Relaxed structures from a DFT study of these cases:
- an inhibitor layer of HCOOH (bound by HCOOH + OH* → CHO2* + H2O) on amorphous SiO2 with 4.1 OH per nm²
- a full inhibitor layer of HCOOH (bound by HCOOH + OH* → CHO2* + H2O) on amorphous SiO2 with 4.1 OH per nm²

They can include metastable forms and reference structures, such as a clean host or a free molecule. Learned potentials proposed many of the starting structures, and made any amorphous part.

A slab (C5H12O65Si29), relaxed in r2SCAN+rVV10 with the first 34 atoms held:
111
Lattice="12.0481 0 0 -0.1842 12.0409 0 0 0 27.5" pbc="T T F"
H 6.495 8.504 6
H 1.397 2.37 6.221
H 5.891 4.253 6.189
H 11.44 11.547 6.235
O 0.269 11.591 6.618
O 0.771 2.226 6.933
O 8.161 3.645 7.092
H 10.633 4.226 7.212
Si 6.606 3.958 7.436
Si 6.571 8.685 7.449
Si 0.771 0.764 7.654
O 7.192 10.182 7.743
H 2.94 4.14 7.884
Si 9.444 3.98 8.027
O 5.941 2.668 8.148
O 7.549 7.546 8.092
O 5.076 8.57 8.086
O 2.237 0.405 8.21
O 6.488 5.182 8.481
O 9.145 0.083 8.704
O 11.695 0.874 8.784
O 9.067 5.368 8.81
O 3.884 10.753 8.875
O 9.703 2.679 8.951
Si 7.654 6.183 8.968
Si 7.948 10.878 9
Si 3.326 0.06 9.347
Si 10.2 1.178 9.301
Si 4.285 9.267 9.312
O 8.806 9.659 9.647
O 2.968 8.441 9.835
O 6.863 11.426 10.101
O 5.329 9.28 10.562
O 2.308 11.819 10.685
Si 3.004 4.293 9.327
O 3.007 5.891 9.437
O 4.474 1.163 9.658
Si 5.355 2.519 9.663
O 4.373 3.748 9.986
O 1.795 3.595 10.153
O 7.318 6.428 10.532
Si 2.856 7.014 10.555
O 6.518 2.64 10.805
O 10.315 1.086 10.907
Si 9.2 9.475 11.218
O 1.412 6.787 11.256
O 11.726 3.249 11.549
O 10.681 9.993 11.521
O 4.144 7.011 11.553
Si 1.296 3.299 11.67
O 8.998 7.963 11.722
Si 7.101 11.476 11.706
O 9.029 3.179 11.76
Si 10.438 2.359 11.912
Si 4.961 8.384 11.905
Si 7.591 2.457 12.001
Si 7.659 7.08 11.964
Si 2 0.277 12.144
O 7.886 0.872 12.095
O 8.194 10.379 12.09
O 1.96 1.911 12.21
O 0.316 11.789 12.32
O 6.401 7.973 12.504
O 1.67 4.572 12.634
Si 1.163 6.12 12.715
O 5.85 11.234 12.71
Si 11.423 10.598 12.823
O 3.961 9.207 12.867
O 7.961 6.002 13.125
O 2.761 11.572 13.233
O 11.676 6.18 13.263
O 10.67 1.842 13.417
O 0.218 9.343 13.394
O 7.132 2.828 13.522
O 1.929 7.164 13.709
Si 3.338 10.241 13.95
O 10.383 11.258 13.909
Si 5.89 11.278 14.345
Si 1.145 8.443 14.372
Si 10.25 0.712 14.475
Si 8.295 6.215 14.7
O 6.139 0.758 14.837
Si 7.324 1.839 14.797
Si 11.239 6.532 14.799
O 9.71 7.003 14.83
O 7.189 10.366 14.801
O 8.702 0.992 14.855
O 2.276 9.459 14.901
O 4.545 10.648 14.936
O 5.468 5.91 15.048
O 1.059 0.736 15.135
C 5.905 6.968 15.408
O 7.208 7.293 15.37
O 0.114 7.734 15.417
O 8.494 4.882 15.538
O 11.504 5.144 15.631
H 5.303 7.794 15.813
O 11.013 0.94 15.923
H 7.775 4.31 15.852
C 0.304 0.961 16.042
O 7.132 2.762 16.142
H 8.526 9.638 16.116
C 7.664 10.314 16.061
C 11.932 4.9 16.888
O 7.205 10.928 16.982
H 0.602 1.204 17.065
O 0.103 3.794 17.276
C 6.798 2.347 17.413
H 6.641 1.262 17.481
H 0.015 5.809 17.495
O 6.707 3.129 18.299
